Relaxed structures from a DFT study of iPrOH adsorbed on Si(100)-(2×1), with one NH2 and one H on each dimer, and every NH2 on the same side of the row

They can include metastable forms and reference structures, such as a clean host or a free molecule. Learned potentials proposed many of the starting structures, and made any amorphous part.

A slab (C3H36N4OSi56), relaxed in r2SCAN+rVV10 with the first 32 atoms held:
100
Lattice="10.8715 0 0 0 10.8715 0 0 0 32" pbc="T T F"
H 0.806 0.806 5.006
H 6.239 0.804 5
H 1.912 1.912 5.006
H 7.35 1.914 5
H 3.524 3.524 5.006
H 8.957 3.522 5
H 4.63 4.63 5.006
H 10.068 4.632 5
H 0.804 6.239 5
H 6.242 6.242 5.006
H 7.348 7.348 5.006
H 1.914 7.35 5
H 3.522 8.957 5
H 8.959 8.959 5.006
H 4.632 10.068 5
H 10.066 10.066 5.006
Si 0 0 5.928
Si 5.436 0 5.928
Si 2.718 2.718 5.928
Si 8.154 2.718 5.928
Si 0 5.436 5.928
Si 5.436 5.436 5.928
Si 2.718 8.154 5.928
Si 8.154 8.154 5.928
Si 4.077 1.359 7.287
Si 9.513 1.359 7.287
Si 1.359 4.077 7.287
Si 6.795 4.077 7.287
Si 4.077 6.795 7.287
Si 9.513 6.795 7.287
Si 1.359 9.513 7.287
Si 6.795 9.513 7.287
Si 8.129 0.024 8.642
Si 5.453 2.696 8.644
Si 10.851 2.742 8.645
Si 8.18 5.415 8.643
Si 2.695 5.457 8.645
Si 0.023 8.126 8.642
Si 5.414 8.178 8.644
Si 2.742 10.854 8.645
Si 1.366 1.369 9.925
Si 4.071 4.074 9.926
Si 6.799 6.797 9.917
Si 9.508 9.507 9.911
Si 6.79 1.359 10.079
Si 9.519 4.082 10.084
Si 1.356 6.788 10.083
Si 4.078 9.517 10.081
Si 5.446 5.431 11.226
Si 8.155 8.154 11.243
Si 0.007 10.858 11.214
Si 2.713 2.727 11.266
Si 8.155 2.718 11.468
Si 0.01 5.426 11.5
Si 2.725 8.143 11.469
Si 5.441 10.869 11.486
Si 9.6 1.284 12.687
Si 4.012 1.432 12.738
Si 6.728 4.147 12.72
Si 4.174 6.728 12.704
Si 9.439 6.865 12.73
Si 6.883 9.451 12.739
Si 1.288 9.573 12.706
Si 1.454 4.025 12.785
Si 2.204 0.493 13.922
Si 0.498 2.204 13.948
Si 4.938 3.231 13.948
Si 7.638 5.946 13.939
Si 10.367 8.664 13.935
Si 3.273 4.981 14.005
Si 5.943 7.672 13.967
Si 8.686 10.397 13.96
H 2.554 0.088 15.321
H 5.351 2.851 15.336
H 8.016 5.562 15.337
H 10.751 8.298 15.337
N 8.416 0.064 15.604
N 0.07 2.567 15.621
N 3.077 5.528 15.634
N 5.593 8.147 15.605
H 7.793 0.858 15.702
H 5.145 9.046 15.725
H 10.507 3.472 15.762
H 2.513 6.354 15.782
H 10.335 1.861 16.032
H 5.1 7.455 16.158
H 2.856 4.805 16.321
H 8.123 10.219 16.257
H 3.687 1.555 16.721
H 1.625 2.782 16.66
O 2.41 3.126 17.142
C 3.226 2.046 17.592
H 1.604 0.621 17.71
H 4.876 3.398 17.875
C 2.394 1.025 18.348
C 4.323 2.649 18.444
H 3.014 0.19 18.684
H 5.021 1.879 18.778
H 1.931 1.49 19.22
H 3.892 3.134 19.323

A slab (C3H36N4OSi56), relaxed in r2SCAN+rVV10 with the first 32 atoms held:
100
Lattice="10.8715 0 0 0 10.8715 0 0 0 32" pbc="T T F"
H 0.806 0.806 5.006
H 6.239 0.804 5
H 1.912 1.912 5.006
H 7.35 1.914 5
H 3.524 3.524 5.006
H 8.957 3.522 5
H 4.63 4.63 5.006
H 10.068 4.632 5
H 0.804 6.239 5
H 6.242 6.242 5.006
H 7.348 7.348 5.006
H 1.914 7.35 5
H 3.522 8.957 5
H 8.959 8.959 5.006
H 4.632 10.068 5
H 10.066 10.066 5.006
Si 0 0 5.928
Si 5.436 0 5.928
Si 2.718 2.718 5.928
Si 8.154 2.718 5.928
Si 0 5.436 5.928
Si 5.436 5.436 5.928
Si 2.718 8.154 5.928
Si 8.154 8.154 5.928
Si 4.077 1.359 7.287
Si 9.513 1.359 7.287
Si 1.359 4.077 7.287
Si 6.795 4.077 7.287
Si 4.077 6.795 7.287
Si 9.513 6.795 7.287
Si 1.359 9.513 7.287
Si 6.795 9.513 7.287
Si 8.132 0.025 8.644
Si 5.46 2.7 8.644
Si 10.846 2.741 8.642
Si 8.171 5.414 8.644
Si 2.697 5.46 8.645
Si 0.026 8.133 8.643
Si 5.412 8.175 8.645
Si 2.741 10.843 8.642
Si 1.354 1.351 9.91
Si 4.084 4.086 9.924
Si 6.788 6.792 9.927
Si 9.516 9.515 9.917
Si 6.795 1.362 10.081
Si 9.507 4.076 10.079
Si 1.364 6.8 10.083
Si 4.073 9.506 10.084
Si 0.001 0 11.243
Si 2.725 2.703 11.212
Si 8.162 8.149 11.227
Si 5.431 5.444 11.265
Si 8.157 2.714 11.487
Si 0.001 5.435 11.467
Si 2.728 8.143 11.499
Si 5.443 10.861 11.47
Si 9.6 1.296 12.739
Si 4.004 1.42 12.706
Si 1.445 3.999 12.684
Si 6.727 4.148 12.739
Si 9.445 6.864 12.719
Si 6.891 9.444 12.707
Si 1.285 9.582 12.73
Si 4.171 6.741 12.783
Si 2.212 0.509 13.935
Si 4.918 3.21 13.925
Si 3.211 4.923 13.946
Si 7.655 5.947 13.946
Si 10.356 8.661 13.939
Si 0.531 2.242 13.959
Si 5.987 7.697 14.007
Si 8.662 10.388 13.969
H 2.596 0.144 15.337
H 5.271 2.799 15.321
H 8.071 5.568 15.335
H 10.735 8.277 15.337
N 0.264 2.781 15.604
N 2.76 5.3 15.611
N 5.784 8.241 15.635
N 8.319 10.863 15.608
H 7.867 0.889 15.73
H 10.507 3.57 15.704
H 2.292 6.193 15.726
H 5.244 9.084 15.776
H 2.167 4.583 16.025
H 7.836 10.169 16.168
H 10.85 2.062 16.259
H 5.532 7.528 16.324
H 6.298 4.427 16.661
H 4.242 5.593 16.705
O 5 5.932 17.234
C 5.863 4.849 17.58
H 4.283 3.375 17.672
H 7.496 6.22 17.876
C 5.09 3.758 18.301
C 6.979 5.429 18.422
H 5.744 2.921 18.557
H 7.705 4.657 18.687
H 4.654 4.154 19.221
H 6.572 5.854 19.342

A slab (C3H36N4OSi56), relaxed in r2SCAN+rVV10 with the first 32 atoms held:
100
Lattice="10.8715 0 0 0 10.8715 0 0 0 32" pbc="T T F"
H 0.806 0.806 5.006
H 6.239 0.804 5
H 1.912 1.912 5.006
H 7.35 1.914 5
H 3.524 3.524 5.006
H 8.957 3.522 5
H 4.63 4.63 5.006
H 10.068 4.632 5
H 0.804 6.239 5
H 6.242 6.242 5.006
H 7.348 7.348 5.006
H 1.914 7.35 5
H 3.522 8.957 5
H 8.959 8.959 5.006
H 4.632 10.068 5
H 10.066 10.066 5.006
Si 0 0 5.928
Si 5.436 0 5.928
Si 2.718 2.718 5.928
Si 8.154 2.718 5.928
Si 0 5.436 5.928
Si 5.436 5.436 5.928
Si 2.718 8.154 5.928
Si 8.154 8.154 5.928
Si 4.077 1.359 7.287
Si 9.513 1.359 7.287
Si 1.359 4.077 7.287
Si 6.795 4.077 7.287
Si 4.077 6.795 7.287
Si 9.513 6.795 7.287
Si 1.359 9.513 7.287
Si 6.795 9.513 7.287
Si 8.132 0.024 8.644
Si 5.459 2.697 8.643
Si 10.849 2.74 8.643
Si 8.174 5.414 8.643
Si 2.696 5.461 8.643
Si 0.024 8.133 8.645
Si 5.412 8.176 8.644
Si 2.74 10.848 8.644
Si 1.359 1.358 9.92
Si 4.08 4.083 9.918
Si 6.791 6.794 9.921
Si 9.513 9.513 9.921
Si 6.793 1.358 10.08
Si 9.512 4.077 10.079
Si 1.364 6.8 10.083
Si 4.075 9.51 10.083
Si 0.001 0 11.243
Si 2.725 2.718 11.229
Si 5.435 5.438 11.246
Si 8.152 8.153 11.235
Si 8.158 2.714 11.477
Si 0.01 5.431 11.472
Si 2.73 8.145 11.494
Si 5.442 10.86 11.476
Si 9.598 1.299 12.73
Si 4.016 1.433 12.71
Si 1.456 4.017 12.716
Si 6.724 4.142 12.723
Si 9.448 6.862 12.711
Si 6.876 9.44 12.73
Si 1.293 9.586 12.732
Si 4.17 6.726 12.755
Si 2.212 0.534 13.924
Si 4.925 3.223 13.935
Si 7.66 5.936 13.928
Si 10.344 8.668 13.924
Si 0.517 2.251 13.958
Si 3.227 4.949 13.987
Si 5.972 7.658 13.993
Si 8.655 10.397 13.965
H 2.6 0.188 15.326
H 5.31 2.831 15.328
H 8.043 5.56 15.329
H 10.701 8.279 15.329
N 8.319 -0.001 15.611
N 0.218 2.756 15.604
N 2.862 5.42 15.605
H 1.982 8.775 15.553
H 7.898 0.913 15.719
H 10.546 3.603 15.71
N 5.694 8.087 15.662
H 2.725 6.407 15.802
H 4.813 8.563 15.84
H 7.772 10.2 16.14
H 10.714 2.048 16.224
H 2.26 4.827 16.158
O 2.608 8.394 16.183
H 5.732 7.297 16.296
H 0.651 10.033 17.095
H 1.161 7.626 17.447
C 1.976 8.365 17.476
C 1.402 9.725 17.827
H 2.194 10.476 17.849
H 3.445 6.938 18.146
C 3.038 7.904 18.451
H 3.854 8.63 18.486
H 0.92 9.693 18.806
H 2.619 7.804 19.453

A slab (C3H36N4OSi56), relaxed in r2SCAN+rVV10 with the first 32 atoms held:
100
Lattice="10.8715 0 0 0 10.8715 0 0 0 32" pbc="T T F"
H 0.806 0.806 5.006
H 6.239 0.804 5
H 1.912 1.912 5.006
H 7.35 1.914 5
H 3.524 3.524 5.006
H 8.957 3.522 5
H 4.63 4.63 5.006
H 10.068 4.632 5
H 0.804 6.239 5
H 6.242 6.242 5.006
H 7.348 7.348 5.006
H 1.914 7.35 5
H 3.522 8.957 5
H 8.959 8.959 5.006
H 4.632 10.068 5
H 10.066 10.066 5.006
Si 0 0 5.928
Si 5.436 0 5.928
Si 2.718 2.718 5.928
Si 8.154 2.718 5.928
Si 0 5.436 5.928
Si 5.436 5.436 5.928
Si 2.718 8.154 5.928
Si 8.154 8.154 5.928
Si 4.077 1.359 7.287
Si 9.513 1.359 7.287
Si 1.359 4.077 7.287
Si 6.795 4.077 7.287
Si 4.077 6.795 7.287
Si 9.513 6.795 7.287
Si 1.359 9.513 7.287
Si 6.795 9.513 7.287
Si 8.131 0.026 8.643
Si 5.46 2.699 8.645
Si 10.846 2.741 8.642
Si 8.171 5.414 8.644
Si 2.698 5.46 8.644
Si 0.026 8.133 8.643
Si 5.412 8.175 8.645
Si 2.741 10.844 8.642
Si 1.355 1.352 9.91
Si 4.085 4.085 9.924
Si 6.789 6.793 9.927
Si 9.515 9.516 9.916
Si 6.794 1.361 10.083
Si 9.506 4.076 10.079
Si 1.367 6.8 10.082
Si 4.075 9.508 10.084
Si 0.002 0 11.241
Si 2.726 2.703 11.213
Si 8.16 8.153 11.227
Si 5.436 5.44 11.265
Si 8.155 2.715 11.488
Si 0.002 5.437 11.461
Si 2.73 8.145 11.498
Si 5.442 10.862 11.475
Si 9.599 1.295 12.736
Si 4.008 1.427 12.711
Si 1.44 4 12.681
Si 6.729 4.147 12.746
Si 9.446 6.866 12.711
Si 6.886 9.443 12.716
Si 1.287 9.584 12.73
Si 4.175 6.74 12.779
Si 2.212 0.514 13.934
Si 4.92 3.215 13.938
Si 3.207 4.924 13.936
Si 7.67 5.943 13.948
Si 10.357 8.66 13.935
Si 0.526 2.244 13.957
Si 5.997 7.679 14.006
Si 8.663 10.387 13.969
H 2.593 0.147 15.337
H 5.27 2.79 15.329
H 8.107 5.581 15.329
H 10.736 8.274 15.332
N 0.247 2.79 15.599
N 2.756 5.326 15.601
N 8.321 10.867 15.609
H 7.865 0.891 15.725
H 10.483 3.575 15.687
H 2.288 6.221 15.699
N 5.795 8.182 15.654
H 5.17 8.956 15.837
H 2.16 4.616 16.021
H 10.821 2.071 16.25
H 7.83 10.174 16.164
H 5.639 7.423 16.315
H 4.391 5.44 16.402
O 5.34 5.456 16.675
H 7.29 3.705 16.854
H 4.92 3.616 17.506
C 5.505 4.518 17.739
C 6.972 4.147 17.8
H 7.575 5.041 17.976
H 7.161 3.435 18.605
C 5.002 5.108 19.048
H 3.95 5.386 18.964
H 5.575 6.004 19.297
H 5.102 4.392 19.867
